Relaxed structures: amorphous SiO2/HfO2 with an oxide layer of 50% Sr and 50% Tc

Each slab has the added oxide between SiO2 below and HfO2 above. Learned potentials melted, quenched and relaxed it. DFT then relaxed only its middle, for up to 12 steps.

A slab (Hf24O114Si24Sr4Tc4), relaxed in r2SCAN:
170
Lattice="10.5 0 0 0 10.5 0 0 0 31" pbc="T T F"
O 7.79 6.24 5.367
O 4.939 6.402 5.419
O 10.41 6.859 5.357
O 6.233 4.165 5.592
O 9.533 4.225 5.697
O 2.525 7.428 5.742
O 0.733 9.463 5.729
O 2.498 0.951 5.907
Si 6.339 5.727 5.922
Si 9.263 5.832 5.95
O 10.414 1.648 6.014
O 7.831 2.153 5.989
Si 0.988 7.881 6.078
O 5.089 1.95 6.151
Si 1.001 0.464 6.355
Si 9.294 2.764 6.423
Si 6.422 2.822 6.46
Si 3.802 6.824 6.534
Si 3.625 1.691 6.819
O 2.949 3.075 7.305
O 6.349 5.993 7.529
O 4.55 7.909 7.499
O 3.467 5.588 7.567
O 9.305 6.053 7.574
O 0.857 7.606 7.68
O 1.061 4.887 7.917
O 0.977 0.293 7.961
O 9.174 3.035 8.047
O 6.599 3.22 8.047
O 7.126 8.416 8.004
O 3.947 0.714 8.052
Si 2.572 4.368 8.18
Si 5.906 7.375 8.234
Si 0.24 6.236 8.31
O 9.079 9.995 8.692
O 6.504 0.295 8.797
Si 7.905 3.385 9.024
Si 7.565 9.588 9.023
Si 0.051 10.422 9.212
Si 4.971 0.548 9.261
O 2.683 3.955 9.758
O 8.072 4.824 9.819
O 5.656 7.181 9.816
O 0.317 6.41 9.891
O 10.384 1.223 10.144
O 0.783 9.286 10.103
O 4.448 9.776 10.109
O 4.881 1.848 10.216
O 7.775 2.34 10.254
O 7.431 9.011 10.544
Si 6.433 7.832 11.09
Si 2.352 3.748 11.352
Si 8.153 5.299 11.396
Si 0.52 6.206 11.483
Si 0.093 1.459 11.726
O 7.306 6.633 11.713
Si 1.159 9.134 11.675
Si 4.2 9.556 11.696
Si 4.774 1.94 11.833
O 1.2 2.657 11.773
O 1.786 5.221 11.827
Si 7.728 2.498 11.869
O 9.658 5.491 11.942
O 2.74 8.951 11.942
O 3.736 3.194 12.077
O 5.365 8.495 12.132
O 0.591 7.685 12.165
O 7.603 4.065 12.285
O 0.623 0.031 12.367
O 4.209 0.521 12.412
O 9.138 1.842 12.387
O 6.301 1.948 12.419
O 9.139 9.557 14.499
O 9.269 3.827 14.601
O 7.587 6.039 14.65
O 3.857 6.446 14.62
O 6.448 3.497 15.172
Tc 7.859 4.49 15.255
O 2.181 2.256 15.888
Tc 9.731 10.229 15.916
O 0.961 10.182 15.975
O 9.185 1.321 16.09
Tc 3.565 6.659 16.254
O 1.895 6.477 16.635
O 3.947 8.265 16.82
O 8.093 4.576 17.004
O 4.423 5.518 17.219
O 6.689 8.784 17.337
O 9.334 9.235 17.323
O 3.267 0.233 17.543
Tc 2.455 1.766 17.467
Sr 5.955 3.452 17.812
O 3.483 2.938 18.145
Sr 1.276 8.6 18.13
Hf 5.173 9.64 18.195
Sr 9.979 3.881 18.307
O 5.918 1.022 18.384
O 0.949 1.81 18.359
Hf 7.995 8.112 18.707
O 6.875 6.472 18.765
O 9.845 7.063 18.797
O 8.764 1.801 18.998
O 4.08 8.766 19.668
O 6.454 9.375 19.811
Sr 3.617 6.175 19.904
Hf 7.202 0.833 19.997
O 1.33 4.895 20.049
O 8.871 9.812 20.006
O 1.231 10.159 19.981
O 5.402 4.417 20.081
Hf 10.204 0.939 20.255
O 8.747 4.728 20.251
O 1.677 7.496 20.352
Hf 6.875 5.794 20.605
Hf 10.421 6.351 20.604
O 8.243 7.325 20.874
O 5.879 1.758 21.112
O 0.227 2.614 21.163
O 3.186 2.506 21.345
O 5.466 7.04 21.395
O 8.492 1.573 21.48
Hf 5.17 8.955 21.505
Hf 1.582 9.053 21.623
Hf 4.944 3.33 21.747
Hf 1.785 3.808 21.726
Hf 8.865 3.476 21.852
Hf 8.781 8.96 21.882
O 10.442 7.759 22.06
O 3.442 4.929 22.24
O 3.417 9.718 22.225
O 6.932 9.824 22.245
O 10.419 10.28 22.206
O 6.989 4.47 22.253
O 10.403 4.896 22.309
O 1.681 3.592 23.917
O 5.179 3.591 23.917
O 8.68 3.592 23.918
O 1.678 8.842 23.918
O 5.18 8.842 23.92
O 8.68 8.842 23.92
O 1.681 0.867 24.113
O 5.183 0.866 24.113
O 8.68 0.866 24.117
O 1.683 6.117 24.11
O 5.18 6.117 24.113
O 8.681 6.115 24.116
Hf 3.431 5.003 24.402
Hf 6.929 5.003 24.402
Hf 10.432 5.003 24.401
Hf 3.431 10.254 24.402
Hf 6.93 10.253 24.407
Hf 10.431 10.252 24.404
Hf 1.682 2.339 25.5
Hf 5.181 2.338 25.5
Hf 8.681 2.338 25.502
Hf 1.682 7.587 25.5
Hf 5.18 7.588 25.502
Hf 8.682 7.588 25.503
O 3.432 1.191 25.927
O 6.93 1.19 25.931
O 10.431 1.19 25.927
O 3.43 3.631 25.873
O 6.927 3.63 25.872
O 10.431 3.629 25.871
O 3.432 6.44 25.929
O 6.929 6.441 25.927
O 10.434 6.438 25.926
O 3.427 8.881 25.872
O 6.93 8.88 25.878
O 10.431 8.878 25.875

A slab (Hf24O114Si24Sr4Tc4), relaxed in r2SCAN:
170
Lattice="10.5 0 0 0 10.5 0 0 0 31" pbc="T T F"
O 8.519 3.264 5.523
O 7.074 5.351 5.452
O 4.987 6.878 5.612
O 9.658 9.838 5.644
O 0.181 1.954 5.792
O 0.359 4.674 5.804
O 10.15 7.222 5.815
O 5.812 2.971 5.891
O 3.707 4.437 5.927
O 2.232 6.563 5.882
O 7.643 7.976 5.893
Si 7.146 3.866 6.121
Si 6.57 6.749 6.103
Si 9.993 3.36 6.215
Si 3.713 6.039 6.275
Si 9.18 8.419 6.32
Si 0.029 0.477 6.443
Si 0.732 6.16 6.384
O 3.584 1.677 6.535
Si 4.358 3.107 6.624
O 1.559 10.446 6.652
Si 2.772 0.63 7.494
O 7.267 3.893 7.745
O 6.54 6.491 7.691
O 9.819 3.483 7.826
O 9.779 0.637 7.888
O 3.912 6.239 7.879
O 9.44 8.628 7.939
O 0.684 6.24 8.014
O 3.672 9.899 8.095
O 4.418 3.445 8.195
O 2.139 1.494 8.722
Si 8.556 4.02 8.7
Si 5.299 6.483 8.703
O 8.817 5.601 9.023
Si 9.726 9.904 8.964
O 5.244 7.999 9.329
Si 10.344 6.141 9.426
Si 4.202 9.232 9.442
Si 4.407 3.953 9.702
O 5.399 5.266 9.798
O 8.388 9.934 9.883
O 0.569 10.163 9.861
O 8.382 3.095 9.997
O 2.92 4.385 10.039
Si 1.33 1.114 10.107
O 4.841 0.029 10.204
O 2.887 8.673 10.181
O 10.203 7.547 10.302
O 0.616 5.22 10.525
O 0.189 2.083 10.709
O 4.785 2.69 10.703
Si 4.205 1.221 11.1
O 2.581 1.082 11.171
Si 9.209 2.529 11.293
Si 2.081 5.012 11.28
Si 8.13 10.077 11.476
O 2.774 6.479 11.619
Si 2.795 8.078 11.68
O 8.369 1.148 11.812
Si 10.354 8.034 11.853
O 6.672 9.618 12.018
O 9.266 9.161 12.196
O 1.338 8.527 12.272
O 4.082 8.736 12.439
O 9.056 3.463 12.543
O 4.758 0.868 12.613
O 2.202 4.114 12.565
O 10.005 6.739 12.843
Si 5.272 9.775 12.875
Sr 7.297 2.402 13.865
Sr 3.272 3.004 14.305
O 0.229 4.451 14.334
Tc 9.721 5.787 14.359
O 5.521 9.634 14.418
O 8.165 5.222 14.58
O 8.063 8.03 14.716
O 1.185 1.984 15.102
O 7.546 0.196 15.225
O 5.454 3.039 15.278
Tc 7.02 9.02 15.601
O 8.981 2.667 15.674
O 10.282 6.601 15.788
O 5.669 7.959 16.102
Tc 0.097 2.632 16.237
O 1.483 9.747 16.211
O 5.756 5.366 16.51
Si 5.402 3.791 16.725
O 3 6.451 16.7
O 0.589 4.174 16.933
O 3.259 0.921 17.293
O 7.575 9.1 17.261
O 3.875 3.69 17.358
Hf 1.286 6.274 17.412
O 0.045 1.562 17.54
Hf 4.833 6.743 17.53
Sr 7.627 1.094 17.591
Tc 2.417 9.995 17.594
O 6.486 3.201 17.779
O 3.598 8.785 17.775
O 0.913 7.989 18.169
O 1.843 5.38 19.129
O 5.61 7.749 19.095
O 1.478 10.315 19.144
O 5.974 0.127 19.211
O 5.04 5.349 19.211
O 8.499 2.385 19.359
Hf 3.528 3.852 19.395
O 8.485 5.035 19.44
O 8.73 7.725 19.416
O 8.813 10.26 19.412
Sr 10.498 3.643 19.531
Hf 7.084 8.943 19.728
Hf 10.342 8.899 19.661
O 2.182 2.46 19.782
Hf 6.977 3.662 19.789
O 4.989 2.725 20.035
Hf 5.396 0.965 20.929
Hf 8.737 6.28 20.938
Hf 5.223 6.499 20.936
Hf 1.65 0.961 20.997
Hf 8.74 1.129 20.991
O 3.436 7.43 20.958
O 0.19 7.455 20.954
Hf 1.84 6.279 21.069
O 10.469 2.074 21.239
O 6.97 7.524 21.236
O 7.042 2.232 21.323
O 3.42 4.829 21.337
O 3.525 0.174 21.354
O 6.866 4.989 21.404
O 0.076 10.071 21.374
O 10.494 5.034 21.461
O 7.039 10.147 21.455
O 5.248 0.85 23.089
O 1.743 0.853 23.089
O 8.746 0.853 23.092
O 1.743 6.104 23.091
O 5.248 6.1 23.086
O 8.749 6.101 23.086
O 1.747 3.574 23.286
O 5.247 3.572 23.279
O 8.747 3.573 23.288
O 1.746 8.825 23.288
O 5.247 8.822 23.282
O 8.746 8.824 23.283
Hf 3.497 4.688 23.57
Hf 6.997 4.687 23.569
Hf 10.497 4.689 23.574
Hf 3.497 9.937 23.571
Hf 6.997 9.939 23.573
Hf 10.495 9.939 23.575
Hf 1.746 2.101 24.675
Hf 5.246 2.102 24.672
Hf 8.746 2.102 24.678
Hf 1.745 7.352 24.676
Hf 5.247 7.35 24.672
Hf 8.745 7.351 24.672
O 3.496 0.805 25.044
O 6.997 0.807 25.048
O 10.496 0.807 25.049
O 3.498 6.054 25.044
O 6.997 6.056 25.042
O 10.494 6.056 25.049
O 3.497 3.247 25.097
O 6.993 3.249 25.099
O 10.497 3.25 25.102
O 3.497 8.496 25.098
O 6.995 8.498 25.099
O 10.493 8.499 25.1

A slab (Hf24O114Si24Sr4Tc4), relaxed in r2SCAN:
170
Lattice="10.5 0 0 0 10.5 0 0 0 31" pbc="T T F"
O 1.726 0.815 5.372
O 8.563 4.352 5.425
O 8.873 7.211 5.505
O 9.904 9.843 5.493
O 4.494 1.259 5.57
O 7.326 1.817 5.696
O 9.898 2.016 5.73
O 2.766 3.223 5.753
Si 0.227 0.651 6.034
O 5.592 3.574 5.977
O 6.58 5.995 6.034
Si 2.967 1.622 6.064
Si 8.563 2.838 6.111
Si 8.208 5.837 6.081
Si 5.797 2.002 6.238
O 1.761 5.754 6.257
Si 9.53 8.482 6.32
Si 2.728 4.519 6.706
Si 5.654 4.928 6.842
O 0.451 7.987 6.874
O 4.114 5.325 6.968
Si 1.43 6.865 7.409
O 8.553 8.902 7.534
O 0.432 0.506 7.649
O 2.876 1.287 7.658
O 8.455 3.114 7.725
O 8.64 5.703 7.652
O 5.712 1.647 7.809
O 2.737 7.598 8.039
O 2.188 3.916 8.122
O 6.353 4.644 8.289
Si 7.969 4.474 8.499
Si 1.719 0.686 8.633
O 0.811 6.047 8.661
Si 8.082 9.222 9.031
O 6.681 10.021 8.951
Si 5.961 0.939 9.215
Si 1.652 4.831 9.327
O 2.191 9.79 9.281
Si 2.806 8.328 9.483
O 1.364 1.594 9.927
O 7.891 7.832 9.858
O 9.119 10.132 9.909
O 8.362 4.499 10.042
O 4.353 8.275 9.993
O 4.607 0.687 10.083
O 6.885 1.912 10.124
O 2.947 5.32 10.2
O 0.619 4.158 10.334
O 1.96 7.622 10.713
Si 2.625 6.315 11.462
Si 7.75 7.725 11.474
Si 9.259 10.271 11.533
Si 1.36 1.396 11.55
Si 8.242 4.673 11.646
Si 4.714 8.213 11.589
Si 4.338 0.614 11.696
Si 7.016 1.929 11.744
O 0.279 0.214 11.902
O 6.279 8.213 11.897
O 2.884 1.193 12.032
Si 0.629 4.23 11.952
O 7.783 6.19 11.95
O 8.231 0.905 12.111
O 8.826 8.79 12.125
O 7.295 3.466 12.195
O 3.961 6.889 12.19
O 4.212 9.596 12.24
O 5.6 1.405 12.375
O 0.961 2.723 12.391
O 9.643 4.569 12.431
O 1.646 5.43 12.417
O 0.636 7.476 14.483
O 8.463 6.968 15.001
O 9.351 2.362 15.084
O 3.246 6.755 15.114
O 4.705 9.12 15.236
Tc 9.938 7.516 15.653
O 1.022 4.233 16.097
Tc 3.655 8.06 16.087
O 9.604 9.114 16.226
Sr 6.929 8.398 16.618
Tc 8.982 2.327 16.717
O 2.232 8.828 16.688
O 7.504 1.399 16.888
O 10.335 6.612 17.111
O 8.834 3.952 17.307
O 4.697 7.521 17.37
O 10.21 1.486 17.559
Tc 1.695 4.204 17.63
O 2.97 5.333 17.684
O 7.437 6.291 17.773
O 2.325 2.618 17.869
O 5.077 2.11 18.145
Sr 0.577 9.467 18.555
O 7.374 9.631 18.573
Sr 5.277 5.498 18.742
Hf 8.985 5.796 18.748
O 0.456 4.609 18.815
Hf 6.646 1.084 18.884
Hf 3.633 1.884 19.498
O 7.649 2.606 19.524
O 2.305 0.399 19.589
O 9.278 7.597 19.719
O 5.048 0.351 19.92
O 6.707 6.997 20.317
O 1.268 7.576 20.278
O 4.125 7.024 20.4
Hf 7.628 8.725 20.386
O 2.778 3.486 20.485
O 5.401 3.709 20.484
O 8.746 4.928 20.54
O 10.447 10.45 20.643
O 7.387 0.211 21
Hf 7.39 3.507 21.285
Sr 0.39 3.656 21.319
Hf 1.958 0.08 21.539
O 3.608 1.459 21.741
Hf 2.624 7.263 21.672
Hf 10.243 7.402 21.654
Hf 5.285 0.151 21.885
Hf 5.483 6.848 21.865
O 3.52 9.231 21.899
O 8.827 2.351 22.001
Hf 4.183 3.616 22.002
Hf 9.273 0.438 22.095
O 8.839 8.791 22.058
O 3.741 5.555 22.337
O 0.976 5.856 22.274
O 6.173 8.778 22.273
O 0.931 1.571 22.427
O 6.069 2.052 22.406
O 6.466 5.176 22.4
O 1.078 8.776 22.437
O 4.958 0.138 24.027
O 10.209 0.137 24.021
O 4.962 3.637 24.026
O 10.212 3.637 24.02
O 4.959 7.14 24.027
O 10.21 7.139 24.022
O 2.237 0.138 24.221
O 7.486 0.139 24.224
O 2.241 3.638 24.22
O 7.489 3.639 24.224
O 2.238 7.138 24.221
O 7.487 7.141 24.225
Hf 1.126 1.889 24.505
Hf 6.376 1.889 24.512
Hf 1.128 5.386 24.505
Hf 6.377 5.389 24.511
Hf 1.125 8.888 24.505
Hf 6.374 8.89 24.514
Hf 3.709 0.138 25.611
Hf 8.963 0.138 25.608
Hf 3.712 3.637 25.611
Hf 8.964 3.638 25.608
Hf 3.71 7.137 25.611
Hf 8.963 7.139 25.608
O 2.565 1.889 26.034
O 5.007 1.888 25.984
O 7.817 1.889 26.037
O 10.258 1.889 25.976
O 2.566 5.388 26.035
O 5.007 5.387 25.981
O 7.819 5.391 26.036
O 10.258 5.386 25.976
O 2.565 8.888 26.033
O 5.006 8.888 25.986
O 7.818 8.89 26.037
O 10.258 8.889 25.979

A slab (Hf24O114Si24Sr4Tc4), relaxed in r2SCAN:
170
Lattice="10.5 0 0 0 10.5 0 0 0 31" pbc="T T F"
O 9.453 1.031 5.448
O 0.976 9.902 5.44
O 2.692 1.472 5.46
O 9.105 8.671 5.646
O 3.424 9.337 5.633
O 3.265 4.152 5.683
O 4.354 6.725 5.706
O 8.498 3.562 5.829
Si 9.963 10.041 5.959
O 0.69 3.065 6.078
O 5.934 4.643 6.118
Si 2.359 10.477 6.055
Si 9.647 2.476 6.243
Si 2.338 2.895 6.21
O 8.193 6.123 6.173
Si 4.397 5.188 6.321
Si 4.208 8.184 6.453
Si 7.524 4.675 6.558
O 5.645 8.907 6.731
Si 8.807 7.499 6.78
O 10.143 7.243 7.643
O 9.979 10.101 7.581
O 2.252 0.192 7.687
O 9.347 2.107 7.806
O 2.799 2.696 7.767
O 3.351 7.867 7.806
O 7.481 0.161 7.933
O 3.961 5.355 7.889
O 7.769 8.031 7.886
Si 6.704 9.219 7.916
O 7.533 4.379 8.144
Si 9.003 0.622 8.363
Si 2.952 1.328 8.632
Si 3.072 6.487 8.641
O 1.5 6.109 8.775
O 4.458 0.77 8.895
Si 0.37 7.282 9.039
O 5.778 9.093 9.279
O 5.878 5.832 9.492
O 1.121 8.64 9.453
O 1.328 1.524 9.553
Si 6.891 4.577 9.561
O 9.368 0.505 9.916
O 6.006 3.276 9.953
Si 4.734 10.081 10.054
O 3.411 2.452 10.221
O 3.667 6.736 10.178
O 10.036 6.686 10.238
Sr 1.508 3.973 10.269
Si 0.234 1.028 10.632
O 8.043 4.983 10.586
O 3.284 9.471 10.629
Si 4.989 5.957 10.836
Si 4.694 3.098 10.918
Si 1.707 9.038 10.937
O 4.191 4.611 11.313
O 5.56 0.045 11.368
O 0.925 10.358 11.504
O 10.208 2.317 11.589
O 7.647 1.672 11.706
Si 0.019 6.58 11.818
O 1.158 7.823 11.902
O 6.196 6.159 11.968
O 0.733 5.197 12.134
Si 7.786 5.555 12.128
O 5.189 2.397 12.281
Si 6.233 1.148 12.356
Si 8.757 2.55 12.476
O 8.985 6.638 12.455
O 8.222 4.075 12.78
O 6.568 0.769 13.877
O 9.043 2.051 13.975
Sr 0.971 3.5 14.222
O 7.26 5.847 14.281
O 3.202 2.474 14.454
O 9.927 5.344 14.834
O 4.97 8.92 14.78
O 0.935 8.037 14.871
O 7.694 8.667 15.142
O 2.131 5.509 15.153
Hf 7.576 1.674 15.403
Tc 8.36 5.307 15.482
O 5.729 2.567 15.785
Tc 1.778 6.997 15.914
Tc 6.189 8.934 15.926
Tc 3.982 2.315 15.986
O 7.999 3.679 16.054
O 0.474 2.663 16.345
O 8.98 0.809 16.445
O 3.184 7.728 16.424
O 3.663 0.789 16.572
O 6.414 0.013 16.748
O 8.368 6.393 16.764
Sr 9.551 8.846 16.942
O 3.364 3.521 16.998
O 6.003 7.642 17.034
Si 10.427 1.349 17.064
O 0.862 0.037 17.153
O 0.715 6.82 17.319
Sr 1.319 3.697 18.585
O 10.269 1.654 18.681
O 7.849 8.91 18.925
O 5.214 1.995 18.985
O 5.248 5.409 19.027
O 2.477 5.716 19.044
O 2.475 1.708 19.072
O 7.68 1.991 19.063
O 7.731 5.397 19.11
O 0.018 8.904 19.109
O 2.56 8.965 19.119
O 5.34 8.998 19.125
Hf 1.254 0.135 19.348
Hf 6.382 0.266 19.375
Hf 6.37 7.167 19.387
Hf 1.39 7.33 19.443
Hf 6.367 3.688 19.473
O 10.086 3.762 20.315
Hf 9.106 1.966 20.49
O 10.211 6.904 20.49
Hf 9.058 8.944 20.546
Hf 3.747 1.987 20.576
Hf 3.781 5.397 20.577
Hf 3.923 9.009 20.64
Hf 8.969 5.349 20.667
O 10.223 0.247 20.777
O 5.001 0.28 20.847
O 4.962 7.177 20.815
O 4.995 3.694 20.886
O 7.687 0.138 20.965
O 2.511 3.711 21.016
O 7.668 7.251 21.019
O 2.467 0.144 21.089
O 7.647 3.645 21.094
O 2.459 7.254 21.12
O 3.597 1.943 22.725
O 8.848 1.942 22.727
O 3.597 5.436 22.723
O 8.847 5.439 22.728
O 3.596 8.941 22.72
O 8.845 8.94 22.726
O 1.069 1.945 22.921
O 6.319 1.937 22.915
O 1.068 5.441 22.919
O 6.319 5.434 22.919
O 1.068 8.941 22.921
O 6.318 8.936 22.917
Hf 2.184 0.193 23.207
Hf 7.435 0.188 23.207
Hf 2.187 3.693 23.209
Hf 7.437 3.687 23.208
Hf 2.182 7.19 23.204
Hf 7.433 7.186 23.208
Hf 4.851 1.936 24.308
Hf 10.1 1.942 24.312
Hf 4.848 5.434 24.309
Hf 10.1 5.439 24.312
Hf 4.846 8.936 24.306
Hf 10.096 8.939 24.311
O 0.745 0.192 24.732
O 3.553 0.188 24.68
O 5.995 0.187 24.73
O 8.803 0.19 24.683
O 0.748 3.693 24.737
O 3.556 3.691 24.684
O 5.998 3.683 24.733
O 8.805 3.69 24.684
O 0.744 7.189 24.733
O 3.552 7.191 24.676
O 5.993 7.184 24.732
O 8.802 7.193 24.683

A slab (Hf24O114Si24Sr4Tc4), relaxed in r2SCAN:
170
Lattice="10.5 0 0 0 10.5 0 0 0 31" pbc="T T F"
O 9.097 1.572 5.323
O 8.231 4.339 5.411
O 7.171 6.848 5.413
O 8.261 9.441 5.468
O 0.413 10.182 5.712
Si 9.341 0.075 5.974
Si 8.939 3.014 6.114
O 5.529 4.785 6.083
Si 7.1 5.345 6.093
Si 7.196 8.347 6.1
O 5.653 8.899 6.118
O 3.192 10.084 6.064
O 5.599 0.946 6.297
O 2.897 3.779 6.536
O 10.487 3.394 6.625
Si 4.717 10.113 6.684
Si 1.708 10.411 6.695
O 1.726 1.472 7.134
O 7.702 2.66 7.138
Si 4.393 4.19 7.141
Si 1.526 3.075 7.199
Si 6.295 1.896 7.435
O 9.164 0.213 7.591
O 7.702 8.119 7.63
O 7.541 5.536 7.653
O 5.116 2.912 7.837
O 1.435 9.415 7.952
O 4.487 10.1 8.293
O 4.138 5.215 8.374
O 6.744 0.899 8.627
Si 7.386 6.855 8.596
O 1.603 3.578 8.732
Si 8.28 0.438 8.912
O 5.848 6.997 9.095
O 8.969 1.726 9.607
Si 1.513 9.327 9.551
Si 4.961 5.774 9.654
O 8.381 6.708 9.844
Si 4.36 10.064 9.916
O 8.182 9.734 9.971
O 3.013 9.184 10.122
O 0.812 0.147 10.218
O 0.75 8.038 10.162
Si 1.295 3.797 10.281
O 5.869 4.614 10.396
O 5.62 9.347 10.568
O 4.063 0.967 10.716
O 10.257 3.622 10.719
O 1.669 5.301 10.691
O 3.986 6.463 10.732
Si 9.211 2.436 11.004
O 2.285 2.832 11.069
Si 7.094 9.582 11.225
Si 8.342 6.862 11.467
O 7.84 3.063 11.628
Si 2.762 5.97 11.639
Si 6.761 4.302 11.738
Si 0.584 0.277 11.836
Si 3.11 1.686 11.824
Si 0.579 7.85 11.771
O 7.529 8.166 11.899
O 9.855 6.861 12.027
O 9.888 1.375 12.075
O 7.612 5.595 12.119
O 7.109 0.275 12.227
O 1.974 7.201 12.396
O 0.252 9.303 12.428
O 2.007 0.689 12.482
O 3.391 5.045 12.802
O 5.836 3.941 13.003
O 3.886 2.374 13.057
Si 4.293 3.866 13.584
Sr 7.652 1.506 14.008
O 0.952 3.287 14.16
O 9.575 5.96 14.677
Sr 3.258 6.668 14.884
O 4.135 4.238 15.1
O 9.861 1.303 15.229
O 0.939 7.821 15.392
O 5.315 7.767 15.452
Tc 0.311 2.697 15.617
O 6.973 3.143 15.909
Tc 0.144 6.389 15.893
O 1.498 5.298 16.053
O 6.859 0.516 16.297
O 9.738 3.835 16.296
O 1.539 2.353 16.798
O 7.323 7.387 17.035
Tc 5.506 7.405 17.142
Tc 6.853 1.992 17.173
O 3.91 6.572 17.216
O 9.851 6.611 17.413
Sr 3.442 4.07 17.561
O 8.233 2.115 18.131
O 5.368 2.265 18.062
O 5.274 8.826 18.091
O 5.975 5.75 18.152
Hf 8.035 6.287 18.654
O 9.061 4.76 19.394
Sr 0.005 2.128 19.546
O 9.235 0.06 19.89
O 4.059 3.935 19.906
O 1.366 4.237 19.856
O 9.317 7.443 19.853
O 1.391 0.14 19.973
O 4.088 0.484 20.02
O 6.843 7.16 20.028
O 6.557 0.481 20.075
O 6.569 3.938 20.142
O 1.355 7.423 20.105
O 4.271 7.435 20.144
Hf 5.298 2.186 20.431
Hf 5.268 5.627 20.441
Hf 0.159 5.765 20.402
Hf 0.077 9.177 20.447
Hf 5.209 9.312 20.37
O 8.993 2.296 21.388
Hf 2.608 0.492 21.533
Hf 8.031 0.457 21.468
Hf 2.593 3.886 21.529
Hf 7.945 3.944 21.605
Hf 2.769 7.447 21.601
Hf 8.013 7.458 21.687
O 3.848 2.235 21.801
O 3.788 5.623 21.818
O 9.127 5.674 21.815
O 3.815 9.242 21.818
O 6.556 9.102 21.927
O 9.141 9.13 21.932
O 1.352 2.205 21.95
O 6.55 2.189 22.054
O 1.296 5.66 22.066
O 6.526 5.71 22.07
O 1.317 9.166 22.076
O 2.448 0.426 23.697
O 7.7 0.434 23.704
O 2.45 3.93 23.698
O 7.7 3.924 23.703
O 2.45 7.428 23.702
O 7.699 7.428 23.703
O 5.172 0.429 23.893
O 10.421 0.428 23.892
O 5.173 3.927 23.896
O 10.423 3.929 23.895
O 5.173 7.427 23.897
O 10.421 7.429 23.896
Hf 1.037 2.179 24.179
Hf 6.29 2.178 24.189
Hf 1.038 5.679 24.184
Hf 6.287 5.677 24.186
Hf 1.037 9.178 24.183
Hf 6.287 9.18 24.184
Hf 3.701 0.426 25.282
Hf 8.953 0.428 25.287
Hf 3.7 3.926 25.285
Hf 8.953 3.927 25.288
Hf 3.702 7.427 25.286
Hf 8.952 7.428 25.287
O 2.407 2.179 25.652
O 4.848 2.176 25.711
O 7.658 2.181 25.666
O 10.101 2.177 25.708
O 2.407 5.678 25.659
O 4.848 5.676 25.711
O 7.658 5.679 25.659
O 10.099 5.678 25.71
O 2.407 9.182 25.657
O 4.848 9.177 25.708
O 7.657 9.182 25.657
O 10.099 9.178 25.71
